Relaxed structures: amorphous Hf50Zr50 oxynitride with 25% N

A learned potential made each cell by melting and quenching, and DFT then relaxed it at 0 K.

A cell of the glass, with its volume free (Hf18N16O48Zr18), relaxed in r2SCAN+rVV10:
100
Lattice="10.8251 0 0 0 10.8251 0 0 0 10.8251" pbc="T T T"
Zr 9.25 8.282 0.018
N 4.577 5.917 0.239
O 0.581 7.092 0.211
Zr 2.726 6.814 0.287
Zr 8.41 0.749 0.368
N 4.393 10.577 0.501
Hf 0.525 10.817 0.47
N 4.084 3.24 0.831
O 6.988 8.216 0.989
O 0.782 3.556 1.055
Hf 5.424 1.546 1.361
N 9.74 10.022 1.427
O 9.568 5.001 1.516
O 1.615 1.047 1.74
N 6.77 5.497 1.796
O 1.52 9.196 1.784
N 7.008 0.145 2.022
O 9.131 1.85 1.99
Hf 4.859 4.855 2.047
O 9.487 7.548 1.991
Hf 2.499 2.835 2.115
O 2.906 5.93 2.281
Zr 3.157 10.382 2.307
O 6.077 2.958 2.613
Zr 10.138 3.444 2.582
Hf 6.479 9.075 2.773
N 3.956 1.322 2.923
Zr 8.308 6.149 2.853
Zr 10.708 8.813 2.993
O 4.515 8.978 3.09
O 3.707 3.862 3.495
Hf 8.508 0.627 3.644
O 1.117 3.67 3.624
O 6.902 7.344 3.869
O 8.93 4.618 4.026
O 10.284 10.423 4.227
Hf 5.066 2.439 4.333
O 9.732 2.279 4.448
Zr 2.441 5.363 4.379
O 1.44 7.454 4.411
O 2.315 9.979 4.363
O 9.457 7.686 4.541
O 7.471 9.78 4.455
N 7.077 1.554 4.903
O 6.045 4.17 4.938
Zr 3.531 8.38 4.916
O 4.048 6.427 4.998
Zr 7.98 3.379 5.38
O 1.771 1.704 5.472
Hf 0.448 3.225 5.605
Hf 7.574 7.844 5.734
N 0.823 5.242 5.837
Zr 0.99 10.729 5.759
O 5.366 8.957 5.9
O 4.624 1.164 5.965
N 3.203 4.027 6.04
Hf 10.818 7.116 5.958
Zr 6.341 0.006 6.343
Hf 5.115 4.929 6.623
O 9.562 3.483 6.762
O 8.95 6.59 6.775
O 2.937 8.366 6.821
O 0.09 9.127 6.752
O 6.204 6.755 6.87
O 7.915 9.396 6.979
O 10.34 0.918 7.138
Hf 3.203 2.211 7.102
O 7.187 4.188 7.147
O 2.246 10.784 7.547
O 1.286 3.069 7.63
O 7.543 1.054 7.717
Zr 1.87 5.178 7.79
Hf 4.74 7.989 7.843
O 0.886 6.933 7.868
N 4.856 3.275 7.97
O 3.879 5.946 7.963
Hf 9.236 10.318 8.188
Zr 8.634 5.24 8.329
Zr 1.505 8.814 8.391
N 5.142 10.124 8.428
Hf 10.319 2.486 8.504
Zr 6.717 2.688 8.673
O 10.611 4.666 8.833
O 3.151 2.014 9.243
O 8.613 3.277 9.27
O 10.416 9.053 9.303
Hf 3.493 0.116 9.42
O 5.954 7.745 9.449
O 3.192 8.085 9.443
O 6.408 4.608 9.606
Zr 4.125 4.239 9.84
N 8.072 9.913 9.916
N 10.138 1.025 9.956
N 2.169 5.146 9.984
N 8.709 6.404 10.027
O 1.805 10.079 10.02
Zr 6.097 9.585 10.241
O 6.589 1.582 10.452
Hf 6.636 6.251 10.743
Hf 0.052 5.226 10.755

A cell of the glass, with its volume free (Hf18N16O48Zr18), relaxed in r2SCAN+rVV10:
100
Lattice="10.8318 0 0 0 10.8318 0 0 0 10.8318" pbc="T T T"
O 4.782 10.246 0.249
N 7.911 1.921 0.348
Zr 6.819 3.783 0.325
O 2.915 5.683 0.373
N 7.349 9.607 0.402
O 0.072 4.547 0.534
Hf 9.337 5.762 0.499
O 5.399 2.097 0.674
O 10.768 9.603 0.84
O 2.507 2.978 0.899
O 4.585 7.579 0.904
N 10.543 1.735 1.017
O 5.073 4.691 1.25
O 2.102 0.298 1.401
Zr 8.994 8.847 1.619
O 7.791 5.166 1.686
Hf 5.692 9.068 1.73
Zr 1.773 9.222 1.711
Zr 4.233 2.908 2.064
Hf 3.842 6.174 2.182
Zr 8.905 1.284 2.255
Hf 1.134 2.403 2.346
O 9.762 6.922 2.305
O 7.28 8.085 2.657
O 2.06 6.974 2.86
O 3.509 9.237 3.01
N 8.867 10.278 3.11
O 0.682 9.183 3.447
O 5.839 10.232 3.389
N 2.787 1.905 3.528
O 5.326 1.99 3.544
Zr 7.581 6.155 3.534
O 10.667 1.454 3.62
N 0.757 4.003 3.59
O 3.637 4.567 3.584
O 5.316 6.652 3.558
N 8.233 2.558 3.73
Zr 0.218 6.061 3.678
Zr 3.996 0.272 4.108
O 9.289 5.248 4.247
O 6.616 4.613 4.554
Zr 2.335 8.311 4.611
Hf 7.545 9.516 4.575
Zr 9.817 3.296 4.737
Zr 0.019 10.641 4.852
Zr 6.633 2.457 4.97
Hf 2.476 3.389 4.963
O 8.174 7.536 5.02
N 2.309 10.267 5.199
Hf 4.919 5.457 5.258
N 0.543 7.211 5.431
O 7.135 0.549 5.744
N 9.263 9.759 5.821
N 3.362 6.97 5.948
O 4.463 0.908 6.034
O 4.182 3.737 6.027
O 6.004 9.033 6.027
O 10.202 1.725 6.078
O 1.19 4.591 6.062
Hf 9.557 7.847 6.587
O 2.013 2.257 6.676
O 9.303 4.197 6.708
O 6.609 3.11 6.957
Hf 1.617 6.314 7.041
Zr 2.464 0.293 7.108
N 5.796 5.919 7.079
O 0.544 10.593 7.05
Hf 4.912 7.726 7.185
Hf 5.853 10.721 7.241
Zr 0.245 3.234 7.537
Zr 9.363 0.309 7.613
O 3.87 9.64 7.571
O 8.306 6.784 7.848
Zr 7.62 4.815 7.93
Hf 4.835 3.129 7.988
O 0.495 7.697 7.987
O 9.135 9.085 8.288
O 9.36 2.226 8.39
O 0.822 5.079 8.548
O 7.425 0.297 8.554
O 5.029 1.234 8.71
O 5.855 9.038 8.741
O 3.423 4.366 8.893
O 3.761 7.303 8.877
O 2.446 10.812 9.221
N 5.958 4.118 9.343
N 0.901 2.57 9.422
O 10.44 0.004 9.466
Hf 7.619 8.148 9.453
Zr 10.811 8.795 9.635
Hf 3.735 9.274 9.64
N 8.523 4.487 9.937
Zr 4.67 5.794 9.968
O 6.531 6.643 10.091
Hf 1.775 4.323 10.189
Hf 9.629 2.768 10.271
Hf 6.469 0.587 10.378
Hf 1.112 0.848 10.503
N 9.368 7.631 10.536
O 1.997 8.603 10.554

A cell of the glass, with its volume free (Hf18N16O48Zr18), relaxed in r2SCAN+rVV10:
100
Lattice="10.7528 0 0 0 10.7528 0 0 0 10.7528" pbc="T T T"
O 2.517 3.631 0.007
N 5.487 2.337 0.105
N 4.375 5.553 0.133
O 6.863 7.066 0.256
Zr 4.798 0.299 0.394
Hf 4.577 7.535 0.546
N 0.378 2.408 0.651
O 2.739 0.757 0.789
O 6.025 9.307 0.799
Hf 1.979 9.318 0.923
N 7.79 3.592 1.191
O 8.925 8.76 1.246
Hf 10.514 7.098 1.259
O 0.226 10.543 1.326
O 0.872 5.375 1.364
N 2.651 7.407 1.48
Hf 9.325 2.172 1.567
Zr 2.937 5.075 1.643
O 8.66 6.123 1.846
Hf 5.947 2.821 2.022
O 5.645 0.828 2.272
Hf 1.642 1.704 2.316
Hf 7.285 7.62 2.289
O 5.314 7.277 2.452
O 4.472 3.876 2.615
O 8.45 0.731 2.671
Hf 9.772 9.863 2.901
O 2.581 9.701 2.967
O 9.898 3.469 3.075
N 1.85 3.524 3.231
Hf 8.309 4.67 3.227
N 0.164 8.127 3.18
O 3.389 1.404 3.472
O 0.291 0.851 3.566
O 3.233 5.777 3.555
Zr 2.366 7.641 3.573
O 7.747 9.115 3.569
Hf 6.773 0.059 3.763
O 7.064 3.035 3.802
N 7.153 6.233 4.033
Zr 5.093 6.197 4.399
Hf 0.557 4.464 4.531
O 9.532 5.556 4.643
Zr 3.355 3.132 4.715
Zr 3.248 10.581 4.775
N 3.921 7.921 4.889
O 5.276 10.057 4.856
O 1.238 6.504 5.122
O 9.651 10.056 5.072
O 5.064 4.238 5.259
O 7.434 0.868 5.473
Zr 0.007 8.154 5.483
Hf 0.288 0.909 5.596
O 2.186 1.498 5.648
O 10.529 2.949 5.669
Zr 6.509 2.829 5.786
N 1.404 9.741 5.804
O 2.117 4.297 5.917
O 4.755 1.77 5.96
Hf 8.044 6.166 6.062
N 5.993 6.685 6.435
O 8.891 8.016 6.435
O 7.837 4.152 6.513
Hf 4.945 8.495 6.498
Zr 8.393 10.201 6.747
O 3.748 10.139 7.05
O 9.597 0.996 7.208
Zr 2.151 5.995 7.222
O 9.904 5.429 7.308
N 0.724 7.734 7.419
O 6.521 9.69 7.381
Zr 9.716 3.421 7.497
O 3.351 7.638 7.589
Hf 5.01 0.805 7.761
O 6.704 2.033 7.808
Hf 1.971 9.276 7.778
O 3.999 4.955 8.028
Hf 5.673 6.079 8.361
O 0.641 3.003 8.61
O 7.769 6.596 8.588
Zr 9.991 7.086 8.672
O 8.851 9.22 8.868
N 3.7 1.713 8.954
O 1.315 5.615 8.957
O 5.32 7.901 9.136
N 0.995 10.633 9.088
O 6.363 4.372 9.321
O 8.875 3.556 9.397
O 6.099 0.121 9.536
Zr 1.787 1.645 9.729
Zr 4.266 3.761 9.724
Zr 6.932 8.9 9.702
Zr 7.267 2.233 9.768
Hf 10.125 10.13 10.232
Zr 0.434 4.342 10.325
N 9.782 5.904 10.344
N 0.417 8.32 10.488
O 3.614 9.326 10.529
O 8.645 0.955 10.605
Zr 7.886 5.304 10.565

A cell of the glass, with its volume free (Hf18N16O48Zr18), relaxed in r2SCAN+rVV10:
100
Lattice="10.7949 0 0 0 10.7949 0 0 0 10.7949" pbc="T T T"
N 8.466 7.406 0.22
O 10.564 9.297 0.202
N 8.094 10.144 0.196
N 0.591 0.953 0.378
O 4.354 3.795 0.399
O 0.231 6.566 0.385
N 3.137 6.12 0.478
O 5.56 7.344 0.596
Hf 10.639 2.891 0.898
O 7.128 4.813 0.868
Hf 7.418 0.965 1.192
Hf 8.968 5.752 1.227
Hf 1.423 10.04 1.285
Zr 5.146 5.396 1.37
Hf 4.513 1.976 1.453
Zr 9.183 8.89 1.688
Zr 1.619 6.191 1.767
O 5.644 0.424 2.226
O 0.302 4.536 2.213
O 8.514 2.19 2.408
O 1.621 8.111 2.46
O 10.567 10.168 2.642
O 5.594 3.366 2.705
O 3.204 2.549 2.844
O 9.174 7.208 2.771
O 8.023 10.185 2.884
O 2.471 10.693 2.858
O 3.888 5.669 3.073
O 0.288 2.041 3.383
O 8.761 4.762 3.378
Zr 9.462 0.765 3.834
Zr 7.338 3.377 3.774
O 6.352 5.568 3.848
O 4.452 8.927 3.859
Hf 6.24 10.022 3.887
O 6.812 8.046 4.055
Hf 2.341 8.948 4.201
Zr 2.179 1.461 4.279
Hf 4.194 3.867 4.273
O 7.035 1.209 4.438
Hf 10.693 4.038 4.374
Zr 8.178 6.542 4.469
Hf 4.933 7.014 4.513
O 1.947 3.872 4.574
O 10.463 6.014 4.766
O 9.096 2.74 4.982
O 2.895 7.289 5.192
O 3.745 2.229 5.422
O 0.683 8.779 5.414
O 2.56 10.516 5.437
O 6.114 3.404 5.461
N 9.883 0.147 5.724
O 6.55 10.04 5.936
N 4.028 5.004 6.046
O 8.922 7.824 6.1
O 1.157 1.691 6.185
O 7.49 5.615 6.308
Zr 6.373 1.517 6.425
Zr 0.115 7.111 6.371
O 5.302 7.46 6.417
N 0.122 3.958 6.621
Zr 2.282 3.595 6.676
Hf 9.853 2.147 6.846
Hf 8.618 9.798 6.906
Zr 1.049 10.411 6.906
Hf 3.247 6.674 7.219
Zr 5.779 4.723 7.284
O 8.052 0.941 7.432
O 5.081 0.446 7.589
Hf 5.417 9.215 7.604
O 1.454 7.926 7.738
Zr 8.092 6.718 7.933
N 1.855 5.287 8.009
N 6.188 2.897 8.153
O 3.718 8.417 8.168
O 8.995 3.351 8.305
N 10.061 6.501 8.33
N 7.271 8.594 8.298
N 10.105 9.502 8.322
O 2.282 0.004 8.372
O 10.786 1.271 8.463
N 3.267 2.815 8.504
Zr 10.689 4.544 8.71
N 4.444 5.933 8.791
O 7.105 5.317 8.938
Hf 4.863 1.65 9.159
Zr 1.831 1.572 9.532
Zr 0.344 7.957 9.488
Zr 3.036 4.634 9.694
Hf 7.56 3.478 9.836
O 5.212 9.501 9.768
Hf 9.806 0.154 9.935
Zr 3.927 7.779 10.126
N 1.124 3.549 10.249
Hf 6.96 8.594 10.346
O 2.186 8.776 10.594
O 8.908 1.899 10.658
O 9.449 4.334 10.651
O 3.48 1.1 10.759
N 6.202 2.002 10.772

A cell of the glass, with its volume free (Hf18N16O48Zr18), relaxed in r2SCAN+rVV10:
100
Lattice="10.7222 0 0 0 10.7222 0 0 0 10.7222" pbc="T T T"
Zr 6.325 10.034 0.054
O 2.538 7.766 0.155
N 5.056 2.798 0.262
O 10.535 8.515 0.43
Hf 8.956 1.785 0.483
Zr 3.772 4.397 0.792
N 7.758 8.367 0.853
O 0.957 0.964 1.093
O 10.047 3.472 1.163
O 7.435 2.986 1.329
N 0.559 6.098 1.264
N 1.98 3.555 1.498
Zr 5.79 7.076 1.583
Hf 9.341 6.99 1.707
O 9.126 0.271 1.916
O 7.531 5.733 1.882
O 3.855 0.83 2.028
Zr 0.242 10.035 1.973
N 6.29 10.685 2.036
Hf 5.639 2.027 2.132
Hf 2.486 7.267 2.117
O 4.311 8.442 2.133
N 4.039 5.883 2.243
Zr 2.151 1.754 2.651
O 4.3 3.359 2.846
Zr 0.533 4.469 2.783
Hf 7.925 9.49 2.792
O 1.859 9.042 2.897
N 9.779 8.397 3.086
Zr 8.021 4.179 3.167
Zr 4.535 10.071 3.302
O 9.62 5.787 3.424
O 6.655 7.921 3.406
O 0.693 0.46 3.623
O 7.009 2.421 3.693
O 1.724 6.04 3.692
O 9.739 3.387 3.941
Hf 3.495 4.835 4.143
N 1.767 3.29 4.309
O 3.088 0.767 4.393
O 8.157 10 4.726
O 5.668 0.31 4.814
O 7.054 4.867 4.772
Hf 10.479 7.177 4.831
O 3.713 9.06 4.878
Zr 1.702 9.907 4.875
O 4.819 6.253 4.969
Hf 7.625 1.194 5.213
Hf 6.778 6.917 5.196
O 4.382 3.457 5.502
O 1.659 7.877 5.687
O 10.483 9.16 5.748
Hf 2.815 2.171 5.828
Hf 10.399 3.221 5.869
N 8.731 7.208 5.941
N 9.486 1.491 6.187
O 2.941 5.415 6.208
O 5.929 8.397 6.239
Zr 3.672 7.421 6.317
O 0.175 5.571 6.352
O 1.626 0.399 6.536
Hf 5.977 4.057 6.575
Hf 8.582 9.266 6.638
O 7.039 2.486 6.667
Zr 5.22 10.319 6.674
N 7.189 0.055 7.113
O 4.179 1.43 7.196
O 1.378 2.996 7.168
O 9.1 3.945 7.204
O 6.776 5.876 7.175
O 3.5 9.26 7.346
Zr 0.845 8.692 7.58
Hf 1.741 5.178 7.726
Zr 9.084 5.852 7.701
Hf 8.47 1.388 8.084
O 4.555 7.14 8.215
N 9.907 10.29 8.161
N 2.052 7.127 8.291
Zr 0.931 0.88 8.4
O 5.502 3.687 8.535
O 7.591 8.374 8.513
N 10.139 7.598 8.625
Zr 6.323 6.891 9.037
O 1.725 9.854 9.11
Zr 4.284 1.819 9.23
O 0.125 5.05 9.159
Hf 3.575 8.711 9.321
O 2.3 1.994 9.547
O 7.988 2.724 9.542
O 7.877 5.56 9.464
N 4.746 10.576 9.472
O 10.328 1.973 9.568
O 2.555 4.693 9.781
Zr 9.081 9.088 9.773
N 8.022 0.235 10.052
Hf 0.841 6.88 10.077
Hf 6.711 3.988 10.251
Zr 0.887 3.471 10.439
O 5.334 8.165 10.456
O 5.502 5.647 10.692

A cell of the glass, with its volume free (Hf18N16O48Zr18), relaxed in r2SCAN+rVV10:
100
Lattice="10.9762 0 0 0 10.9762 0 0 0 10.9762" pbc="T T T"
O 4.459 0.889 0.317
Hf 4.42 6.506 0.397
O 10.572 9.07 0.375
O 4.485 8.787 0.523
O 6.843 2.279 0.586
Zr 0.816 7.383 0.647
N 10.019 2.596 0.683
N 8.301 10.404 0.782
O 0.558 5.425 0.91
O 8.385 5.662 0.98
Zr 6.615 9.206 1.18
O 3.822 4.76 1.252
O 2.032 2.446 1.368
Zr 5.394 3.464 1.422
N 2.655 7.059 1.528
Zr 9.888 4.496 1.635
Zr 8.388 1.381 1.693
O 5.632 7.177 1.99
Hf 9.669 9.405 2.193
O 2.72 10.188 2.403
O 10.902 7.746 2.51
Hf 3.698 8.564 2.515
Zr 0.406 2 2.639
Zr 2.285 5.144 2.601
N 7.882 8.421 2.704
N 10.068 0.326 2.842
O 6.594 4.352 2.804
O 4.847 2.264 2.904
Zr 7.39 6.358 2.894
O 5.348 9.98 2.905
O 9.142 3.09 3.058
O 0.544 4.062 3.14
Hf 3.823 0.606 3.409
N 7.385 1.156 3.468
O 9.421 5.701 3.555
O 1.912 1.249 3.735
O 3.798 4.829 3.912
O 1.892 6.513 4.085
Zr 6.69 2.854 4.389
Hf 10.97 6.935 4.477
O 4.186 8.305 4.47
Zr 6.445 8.981 4.488
Hf 9.018 0.683 4.726
N 6.418 6.847 4.684
O 10.72 2.069 4.812
Zr 9.866 3.976 4.886
O 0.088 8.772 5.073
O 8.292 9.803 5.072
Zr 4.196 6.269 5.162
N 3.56 0.259 5.425
Hf 1.26 0.622 5.594
O 5.236 2.583 5.645
N 7.943 4.3 5.687
O 0.099 5.235 5.897
O 7.982 1.815 6.008
O 10.382 0.035 6.27
N 9.125 7.101 6.285
Hf 7.278 6.103 6.421
N 5.853 9.291 6.424
Zr 3.771 9.353 6.422
O 1.898 2.213 6.517
O 3 7.336 6.524
Hf 9.596 9.112 6.512
O 5.206 5.378 6.663
Hf 3.919 1.924 6.881
O 1.871 10.35 7.204
Hf 8.124 3.099 7.544
Zr 1.152 3.775 7.779
N 10.164 3.125 7.857
O 3.362 3.684 7.892
Hf 10.154 6.355 7.97
O 10.932 8.418 8.017
O 8.292 9.422 8.144
O 6.179 3.066 8.274
O 6.514 6.786 8.322
O 8.402 5.153 8.364
Zr 6.217 8.851 8.39
N 1.025 5.701 8.47
Zr 2.477 7.159 8.476
N 4.071 8.978 8.48
O 4.313 1.013 8.612
Zr 4.942 4.732 8.673
Hf 0.996 9.977 8.928
O 8.138 1.793 9.242
O 10.319 10.961 9.415
O 1.195 2.606 9.478
N 3.75 6.125 9.525
Hf 10.145 1.986 9.645
Hf 6.051 1.614 9.779
O 9.572 7.136 9.794
O 6.075 10.493 9.787
O 1.783 8.412 10.008
Hf 8.981 9.258 10.049
O 2.175 0.141 10.129
Hf 7.702 6.236 10.072
Hf 4.002 10.207 10.13
O 4.595 3.161 10.308
N 7.209 8.162 10.49
Zr 2.832 2.087 10.614
O 6.009 5.25 10.688
